Relaxed structures from a DFT study of gaseous SiMe2(SiMe3); name: dimethyl(trimethylsilyl)silicon

They can include metastable forms and fragments. An ion may have rearranged or come apart. Learned potentials proposed many of the starting structures.

The neutral form of SiMe2(SiMe3) (5 C, 15 H and 2 Si atoms, doublet), relaxed in ωB97X-D3(BJ):
22
pbc="F F F"
Si -0.684 -1.267 -0.456
C -0.632 -1.226 -2.342
H -1.059 -0.28 -2.716
H 0.401 -1.303 -2.716
H -1.215 -2.052 -2.779
C -2.474 -1.119 0.119
H -2.914 -0.171 -0.239
H -2.545 -1.13 1.218
H -3.093 -1.943 -0.271
C 2.458 0.079 -0.086
Si 0.696 0.338 0.506
C 0.615 0.188 2.376
C 0.129 2.062 0.006
H 2.522 0.149 -1.183
H 3.131 0.841 0.341
H 2.834 -0.913 0.211
H -0.416 0.323 2.74
H 1.246 0.952 2.858
H 0.962 -0.803 2.709
H 0.163 2.19 -1.088
H 0.777 2.833 0.457
H -0.904 2.253 0.336

The cation of SiMe2(SiMe3) (5 C, 15 H and 2 Si atoms, charge +1, singlet), relaxed in ωB97X-D3(BJ):
22
pbc="F F F"
Si -0.895 -0.697 -0.611
C -0.927 -0.763 -2.445
H -1.72 -0.063 -2.777
H 0.018 -0.44 -2.906
H -1.212 -1.76 -2.816
C -2.204 -1.693 0.199
H -3.117 -1.773 -0.411
H -2.445 -1.336 1.211
H -1.796 -2.719 0.305
C 2.344 -0.233 0.103
Si 0.725 0.574 0.551
C 0.302 0.46 2.357
C 0.549 2.287 -0.161
H 2.524 -0.231 -0.983
H 3.16 0.341 0.572
H 2.416 -1.268 0.472
H -0.692 0.882 2.575
H 1.04 1.038 2.938
H 0.332 -0.577 2.724
H 0.716 2.304 -1.249
H 1.313 2.936 0.299
H -0.434 2.732 0.054

The anion of SiMe2(SiMe3) (5 C, 15 H and 2 Si atoms, charge -1, singlet), relaxed in ωB97X-D3(BJ):
22
pbc="F F F"
Si -0.608 -1.696 -0.381
C -0.603 -1.131 -2.253
H -0.979 -0.101 -2.405
H 0.417 -1.186 -2.676
H -1.235 -1.807 -2.859
C -2.376 -1.028 0.123
H -2.585 -0.006 -0.248
H -2.492 -1.021 1.222
H -3.164 -1.693 -0.276
C 2.443 0.077 -0.061
Si 0.61 0.124 0.45
C 0.616 0.197 2.351
C 0.013 1.854 -0.089
H 2.537 0.107 -1.16
H 3.012 0.928 0.356
H 2.912 -0.859 0.285
H -0.413 0.305 2.734
H 1.215 1.043 2.732
H 1.027 -0.737 2.769
H 0.048 1.953 -1.187
H 0.636 2.656 0.347
H -1.03 2.022 0.226

The neutral form of SiMe(SiMe3) (4 C, 12 H and 2 Si atoms, singlet), relaxed in ωB97X-D3(BJ):
18
pbc="F F F"
Si 1.063 0.429 1.914
C 2.075 -1.09 1.39
H 1.507 -1.889 0.885
H 2.676 -1.524 2.202
H 2.783 -0.693 0.633
C -1.556 -1.009 0.255
Si -0.342 0.412 0.001
C -1.314 2.009 -0.182
C 0.629 0.106 -1.583
H -2.253 -1.07 -0.598
H -1.037 -1.978 0.334
H -2.158 -0.871 1.167
H -2.006 1.959 -1.039
H -0.642 2.868 -0.34
H -1.908 2.215 0.723
H 1.176 -0.849 -1.543
H -0.052 0.069 -2.45
H 1.361 0.908 -1.769

The cation of SiMe(SiMe3) (4 C, 12 H and 2 Si atoms, charge +1, doublet), relaxed in ωB97X-D3(BJ):
18
pbc="F F F"
Si 1.072 0.277 1.59
C 2.227 -1.151 1.546
H 1.7 -2.07 1.234
H 2.763 -1.327 2.49
H 2.976 -0.922 0.76
C -1.611 -1.024 0.199
Si -0.522 0.425 -0.224
C -1.35 2.075 -0.15
C 0.578 0.149 -1.698
H -2.37 -1.113 -0.598
H -1.06 -1.976 0.234
H -2.15 -0.883 1.148
H -2.091 2.138 -0.965
H -0.634 2.9 -0.285
H -1.884 2.222 0.801
H 1.11 -0.812 -1.65
H -0.062 0.129 -2.598
H 1.309 0.961 -1.835

The anion of SiMe(SiMe3) (4 C, 12 H and 2 Si atoms, charge -1, doublet), relaxed in ωB97X-D3(BJ):
18
pbc="F F F"
Si 1.206 0.689 1.84
C 2.057 -1.068 1.592
H 1.332 -1.9 1.665
H 2.83 -1.24 2.362
H 2.554 -1.155 0.607
C -1.448 -1.036 0.148
Si -0.246 0.443 0.027
C -1.374 1.953 -0.239
C 0.606 0.176 -1.661
H -2.096 -1.11 -0.745
H -0.888 -1.982 0.244
H -2.092 -0.94 1.038
H -2.054 1.813 -1.099
H -0.769 2.858 -0.42
H -1.985 2.14 0.66
H 1.239 -0.727 -1.635
H -0.13 0.055 -2.477
H 1.258 1.031 -1.906
